Relaxed surfaces of AgInS2 (P-4m2)

Miller indices refer to the conventional cell with roughly a = 4.1 Å, c = 5.8 Å. A slab's termination, or an adsorbate's site, needn't be the most stable one. Unless it was free, the lattice is the bulk crystal's, which may come from another functional.

A (001) slab (6 Ag, 6 In and 12 S atoms), relaxed in r2SCAN+rVV10:
24
Lattice="5.6555 0 0 0 5.6555 0 0 0 32.5403" pbc="T T F"
Ag 0 0 8.401
S 1.635 1.635 8.726
S 4.02 4.02 8.726
In 2.828 0 10.216
In 0 2.828 10.216
S 4.3 1.355 11.697
S 1.355 4.3 11.697
Ag 2.828 2.828 13.111
Ag 0 0 13.39
S 1.466 1.466 14.805
S 4.19 4.19 14.805
In 2.828 0 16.27
In 0 2.828 16.27
S 4.294 1.362 17.735
S 1.362 4.294 17.735
Ag 2.828 2.828 19.15
Ag 0 0 19.43
S 1.473 1.473 20.844
S 4.183 4.183 20.844
In 2.828 0 22.324
In 0 2.828 22.324
S 4.463 1.192 23.814
S 1.192 4.463 23.814
Ag 2.828 2.828 24.14

A (001) slab (3 Ag, 3 In and 6 S atoms), relaxed in r2SCAN+rVV10 with the first 6 atoms held:
12
Lattice="3.999 0 0 0 3.999 0 0 0 30.9824" pbc="T T F"
Ag 0 0 11.689
S 0 2 13.247
In 2 2 14.712
S 2 0 16.178
Ag 0 0 17.736
S 0 2 19.294
S 0 2 7.273
In 2 2 8.665
S 2 0 10.224
In 2 2 20.737
S 2 0 22.283
Ag 0 0 23.669
